Relaxed structures from a DFT study of SF6 adsorbed on amorphous SiO2 with 4.1 OH per nm²

They can include metastable forms and reference structures, such as a clean host or a free molecule. Learned potentials proposed many of the starting structures, and made any amorphous part.

A slab (F6H12O60SSi29), relaxed in r2SCAN+rVV10 with the first 34 atoms held:
108
Lattice="12.0481 0 0 -0.1842 12.0409 0 0 0 32" pbc="T T F"
H 6.495 8.504 5
H 1.397 2.37 5.221
H 5.891 4.253 5.189
H 11.44 11.547 5.236
O 0.269 11.591 5.618
O 0.771 2.226 5.933
O 8.161 3.645 6.092
H 10.633 4.226 6.212
Si 6.606 3.958 6.436
Si 6.571 8.685 6.449
Si 0.771 0.764 6.654
O 7.192 10.182 6.744
H 2.94 4.14 6.884
Si 9.444 3.98 7.027
O 5.941 2.668 7.147
O 7.549 7.546 7.092
O 5.076 8.57 7.086
O 2.237 0.405 7.21
O 6.488 5.182 7.481
O 9.145 0.083 7.704
O 11.695 0.874 7.784
O 9.067 5.368 7.81
O 3.884 10.753 7.875
O 9.703 2.679 7.951
Si 7.654 6.183 7.968
Si 7.948 10.878 8
Si 3.326 0.06 8.346
Si 10.2 1.178 8.301
Si 4.285 9.267 8.312
O 8.806 9.659 8.647
O 2.967 8.441 8.835
O 6.863 11.426 9.101
O 5.329 9.28 9.562
O 2.308 11.819 9.685
Si 3.015 4.292 8.327
O 3.01 5.889 8.455
O 4.471 1.165 8.66
Si 5.366 2.516 8.669
O 4.384 3.748 8.989
O 1.806 3.582 9.143
O 7.323 6.418 9.537
Si 2.848 7.018 9.566
O 6.528 2.626 9.809
O 10.351 1.096 9.902
Si 9.195 9.475 10.216
O 1.398 6.785 10.261
O 11.729 3.279 10.544
O 10.681 10 10.503
O 4.13 7.026 10.574
Si 1.297 3.308 10.659
O 8.999 7.962 10.717
Si 7.106 11.493 10.704
O 9.041 3.183 10.775
Si 10.451 2.367 10.911
Si 4.958 8.398 10.909
O 7.963 0.865 11.035
Si 7.607 2.438 11.01
Si 7.655 7.082 10.967
Si 2.012 0.281 11.142
O 8.177 10.364 11.104
O 1.947 1.915 11.216
O 0.337 11.781 11.378
O 6.403 7.992 11.491
O 1.697 4.575 11.624
Si 1.18 6.122 11.729
O 5.862 11.325 11.725
O 3.965 9.256 11.845
Si 11.423 10.576 11.817
O 7.945 6.051 12.172
O 11.722 6.132 12.349
O 2.77 11.624 12.267
O 10.726 1.836 12.403
O 0.215 9.314 12.375
O 7.129 2.763 12.522
O 1.966 7.187 12.687
O 10.365 11.227 12.884
Si 3.373 10.276 12.954
F 4.188 5.327 13.361
Si 1.176 8.454 13.362
Si 5.953 11.281 13.377
Si 10.302 0.707 13.47
H 8.017 10.428 13.485
Si 8.251 6.459 13.73
O 8.742 0.933 13.803
Si 11.214 6.593 13.841
O 9.721 7.173 13.76
O 6.221 0.733 13.948
Si 7.383 1.852 13.873
O 2.284 9.499 13.88
O 7.14 10.271 13.855
O 4.577 10.671 13.937
H 7.048 8.344 14.128
O 7.129 7.408 14.368
O 0.173 7.742 14.426
F 4.099 3.421 14.496
F 2.337 4.785 14.495
O 8.357 5.107 14.631
O 11.252 0.966 14.755
O 11.13 5.308 14.842
S 3.885 4.936 14.852
H 9.261 4.924 14.933
H 11.896 4.749 14.986
H 7.552 3.695 15.07
O 7.322 2.752 15.186
F 5.399 5.085 15.215
F 3.639 6.45 15.201
H 11.125 0.441 15.546
F 3.557 4.541 16.34

A slab (F6H12O60SSi29), relaxed in r2SCAN+rVV10 with the first 34 atoms held:
108
Lattice="12.0481 0 0 -0.1842 12.0409 0 0 0 32" pbc="T T F"
H 6.495 8.504 5
H 1.397 2.37 5.221
H 5.891 4.253 5.189
H 11.44 11.547 5.236
O 0.269 11.591 5.618
O 0.771 2.226 5.933
O 8.161 3.645 6.092
H 10.633 4.226 6.212
Si 6.606 3.958 6.436
Si 6.571 8.685 6.449
Si 0.771 0.764 6.654
O 7.192 10.182 6.744
H 2.94 4.14 6.884
Si 9.444 3.98 7.027
O 5.941 2.668 7.147
O 7.549 7.546 7.092
O 5.076 8.57 7.086
O 2.237 0.405 7.21
O 6.488 5.182 7.481
O 9.145 0.083 7.704
O 11.695 0.874 7.784
O 9.067 5.368 7.81
O 3.884 10.753 7.875
O 9.703 2.679 7.951
Si 7.654 6.183 7.968
Si 7.948 10.878 8
Si 3.326 0.06 8.346
Si 10.2 1.178 8.301
Si 4.285 9.267 8.312
O 8.806 9.659 8.647
O 2.967 8.441 8.835
O 6.863 11.426 9.101
O 5.329 9.28 9.562
O 2.308 11.819 9.685
Si 3.014 4.291 8.328
O 3.011 5.888 8.456
O 4.472 1.163 8.66
Si 5.366 2.514 8.669
O 4.382 3.744 8.989
O 1.802 3.583 9.142
O 7.322 6.418 9.537
Si 2.852 7.018 9.566
O 6.53 2.624 9.807
O 10.354 1.099 9.903
Si 9.193 9.473 10.216
O 1.404 6.79 10.265
O 10.678 9.996 10.507
O 11.728 3.283 10.556
O 4.134 7.025 10.572
Si 1.298 3.307 10.659
O 8.999 7.96 10.716
Si 7.103 11.492 10.705
O 9.041 3.181 10.782
Si 10.452 2.365 10.918
Si 4.959 8.398 10.91
O 7.964 0.862 11.035
Si 7.606 2.435 11.01
Si 7.655 7.08 10.967
Si 2.007 0.276 11.141
O 8.173 10.36 11.104
O 1.939 1.909 11.207
O 0.334 11.772 11.381
O 6.405 7.992 11.492
O 1.71 4.574 11.621
Si 1.187 6.118 11.729
O 5.859 11.326 11.724
O 3.964 9.254 11.847
Si 11.419 10.569 11.823
O 7.946 6.048 12.17
O 11.724 6.121 12.335
O 2.764 11.62 12.267
O 10.727 1.831 12.41
O 0.208 9.304 12.382
O 7.119 2.759 12.518
O 1.968 7.172 12.701
O 10.357 11.224 12.886
Si 3.365 10.271 12.955
Si 1.17 8.44 13.369
Si 5.944 11.279 13.377
Si 10.293 0.703 13.475
F 3.488 2.893 13.517
H 8.003 10.407 13.467
Si 8.25 6.445 13.731
O 8.734 0.944 13.807
Si 11.212 6.569 13.831
O 9.722 7.157 13.765
O 6.21 0.731 13.949
Si 7.368 1.855 13.873
O 2.276 9.492 13.88
O 7.13 10.268 13.854
O 4.567 10.672 13.938
F 1.325 3 14.067
H 7.034 8.322 14.136
O 7.129 7.388 14.376
O 0.164 7.72 14.424
O 8.357 5.089 14.625
O 11.238 0.95 14.767
H 11.82 4.587 14.77
O 11.137 5.262 14.807
F 2.608 1.365 14.87
S 2.697 2.932 14.87
F 2.753 4.511 14.857
H 9.265 4.9 14.912
H 7.531 3.698 15.073
O 7.283 2.758 15.183
H 11.106 0.417 15.552
F 4.037 2.878 15.672
F 1.882 2.981 16.219

A slab (F6H12O60SSi29), relaxed in r2SCAN+rVV10 with the first 34 atoms held:
108
Lattice="12.0481 0 0 -0.1842 12.0409 0 0 0 32" pbc="T T F"
H 6.495 8.504 5
H 1.397 2.37 5.221
H 5.891 4.253 5.189
H 11.44 11.547 5.236
O 0.269 11.591 5.618
O 0.771 2.226 5.933
O 8.161 3.645 6.092
H 10.633 4.226 6.212
Si 6.606 3.958 6.436
Si 6.571 8.685 6.449
Si 0.771 0.764 6.654
O 7.192 10.182 6.744
H 2.94 4.14 6.884
Si 9.444 3.98 7.027
O 5.941 2.668 7.147
O 7.549 7.546 7.092
O 5.076 8.57 7.086
O 2.237 0.405 7.21
O 6.488 5.182 7.481
O 9.145 0.083 7.704
O 11.695 0.874 7.784
O 9.067 5.368 7.81
O 3.884 10.753 7.875
O 9.703 2.679 7.951
Si 7.654 6.183 7.968
Si 7.948 10.878 8
Si 3.326 0.06 8.346
Si 10.2 1.178 8.301
Si 4.285 9.267 8.312
O 8.806 9.659 8.647
O 2.967 8.441 8.835
O 6.863 11.426 9.101
O 5.329 9.28 9.562
O 2.308 11.819 9.685
Si 3.014 4.292 8.328
O 3.014 5.888 8.456
O 4.472 1.163 8.66
Si 5.366 2.514 8.669
O 4.381 3.744 8.989
O 1.801 3.586 9.142
O 7.322 6.418 9.537
Si 2.852 7.019 9.566
O 6.529 2.625 9.807
O 10.354 1.099 9.903
Si 9.193 9.473 10.216
O 1.404 6.789 10.265
O 10.678 9.996 10.506
O 11.727 3.284 10.555
O 4.133 7.027 10.574
Si 1.297 3.308 10.658
O 8.998 7.96 10.717
Si 7.104 11.492 10.705
O 9.041 3.181 10.781
Si 10.452 2.365 10.917
Si 4.959 8.399 10.91
O 7.964 0.863 11.034
Si 7.607 2.436 11.01
Si 7.655 7.08 10.967
Si 2.006 0.277 11.14
O 8.174 10.361 11.104
O 1.939 1.909 11.204
O 0.334 11.773 11.38
O 6.404 7.993 11.492
O 1.709 4.574 11.622
Si 1.187 6.118 11.73
O 5.859 11.328 11.725
O 3.965 9.257 11.846
Si 11.42 10.569 11.821
O 7.945 6.049 12.171
O 11.724 6.123 12.337
O 2.763 11.623 12.268
O 10.727 1.831 12.409
O 0.211 9.304 12.38
O 7.121 2.76 12.519
O 1.969 7.172 12.701
O 10.36 11.223 12.886
Si 3.366 10.274 12.955
Si 1.171 8.441 13.368
Si 5.945 11.281 13.378
Si 10.295 0.702 13.474
F 3.547 2.908 13.465
H 8.004 10.412 13.474
Si 8.25 6.448 13.732
O 8.735 0.939 13.805
Si 11.212 6.571 13.832
O 9.722 7.159 13.764
Si 7.372 1.854 13.873
O 2.277 9.493 13.88
O 7.13 10.27 13.856
O 4.567 10.675 13.938
O 6.211 0.733 13.95
F 1.394 2.947 14.062
H 7.036 8.326 14.135
O 7.13 7.392 14.376
O 0.165 7.723 14.424
O 8.356 5.093 14.626
F 2.76 4.578 14.71
O 11.239 0.951 14.766
S 2.784 3.001 14.831
H 11.827 4.6 14.791
O 11.136 5.267 14.81
F 2.774 1.436 14.941
H 9.264 4.904 14.915
H 7.536 3.698 15.072
O 7.294 2.757 15.184
H 11.107 0.418 15.551
F 4.141 3.069 15.602
F 1.996 3.106 16.195

A slab (F6H12O60SSi29), relaxed in r2SCAN+rVV10 with the first 34 atoms held:
108
Lattice="12.0481 0 0 -0.1842 12.0409 0 0 0 32" pbc="T T F"
H 6.495 8.504 5
H 1.397 2.37 5.221
H 5.891 4.253 5.189
H 11.44 11.547 5.236
O 0.269 11.591 5.618
O 0.771 2.226 5.933
O 8.161 3.645 6.092
H 10.633 4.226 6.212
Si 6.606 3.958 6.436
Si 6.571 8.685 6.449
Si 0.771 0.764 6.654
O 7.192 10.182 6.744
H 2.94 4.14 6.884
Si 9.444 3.98 7.027
O 5.941 2.668 7.147
O 7.549 7.546 7.092
O 5.076 8.57 7.086
O 2.237 0.405 7.21
O 6.488 5.182 7.481
O 9.145 0.083 7.704
O 11.695 0.874 7.784
O 9.067 5.368 7.81
O 3.884 10.753 7.875
O 9.703 2.679 7.951
Si 7.654 6.183 7.968
Si 7.948 10.878 8
Si 3.326 0.06 8.346
Si 10.2 1.178 8.301
Si 4.285 9.267 8.312
O 8.806 9.659 8.647
O 2.967 8.441 8.835
O 6.863 11.426 9.101
O 5.329 9.28 9.562
O 2.308 11.819 9.685
Si 3.014 4.292 8.328
O 3.012 5.888 8.457
O 4.472 1.163 8.66
Si 5.366 2.514 8.669
O 4.381 3.744 8.989
O 1.801 3.585 9.142
O 7.322 6.418 9.537
Si 2.852 7.019 9.566
O 6.53 2.624 9.807
O 10.353 1.099 9.903
Si 9.193 9.473 10.216
O 1.404 6.79 10.266
O 10.678 9.995 10.505
O 11.727 3.283 10.555
O 4.134 7.026 10.573
Si 1.296 3.308 10.658
O 8.998 7.96 10.717
Si 7.103 11.492 10.705
O 9.041 3.18 10.783
Si 10.452 2.365 10.918
Si 4.959 8.399 10.91
O 7.964 0.862 11.034
Si 7.606 2.435 11.011
Si 7.654 7.08 10.967
Si 2.006 0.276 11.141
O 8.174 10.36 11.104
O 1.939 1.909 11.205
O 0.334 11.772 11.38
O 6.404 7.993 11.492
O 1.708 4.574 11.621
Si 1.186 6.119 11.73
O 5.859 11.326 11.724
O 3.964 9.255 11.846
Si 11.419 10.569 11.821
O 7.945 6.048 12.17
O 11.723 6.123 12.336
O 2.764 11.622 12.267
O 10.727 1.83 12.409
O 0.21 9.304 12.38
O 7.118 2.759 12.519
O 1.968 7.172 12.702
O 10.358 11.223 12.885
Si 3.365 10.273 12.955
Si 1.17 8.441 13.368
Si 5.944 11.278 13.377
Si 10.293 0.701 13.475
F 3.523 2.904 13.484
H 8.001 10.402 13.462
Si 8.249 6.445 13.731
O 8.735 0.942 13.805
Si 11.211 6.571 13.832
O 9.721 7.158 13.764
Si 7.369 1.854 13.874
O 2.276 9.493 13.88
O 7.13 10.266 13.853
O 4.567 10.673 13.938
O 6.211 0.73 13.95
F 1.364 2.962 14.059
H 7.033 8.32 14.136
O 7.128 7.387 14.376
O 0.163 7.723 14.424
O 8.357 5.088 14.624
O 11.238 0.947 14.766
S 2.746 2.966 14.844
F 2.752 4.545 14.776
H 11.829 4.601 14.79
O 11.136 5.266 14.81
F 2.707 1.398 14.901
H 9.265 4.9 14.913
H 7.533 3.696 15.072
O 7.287 2.757 15.184
H 11.111 0.408 15.548
F 4.096 2.983 15.631
F 1.945 3.038 16.202
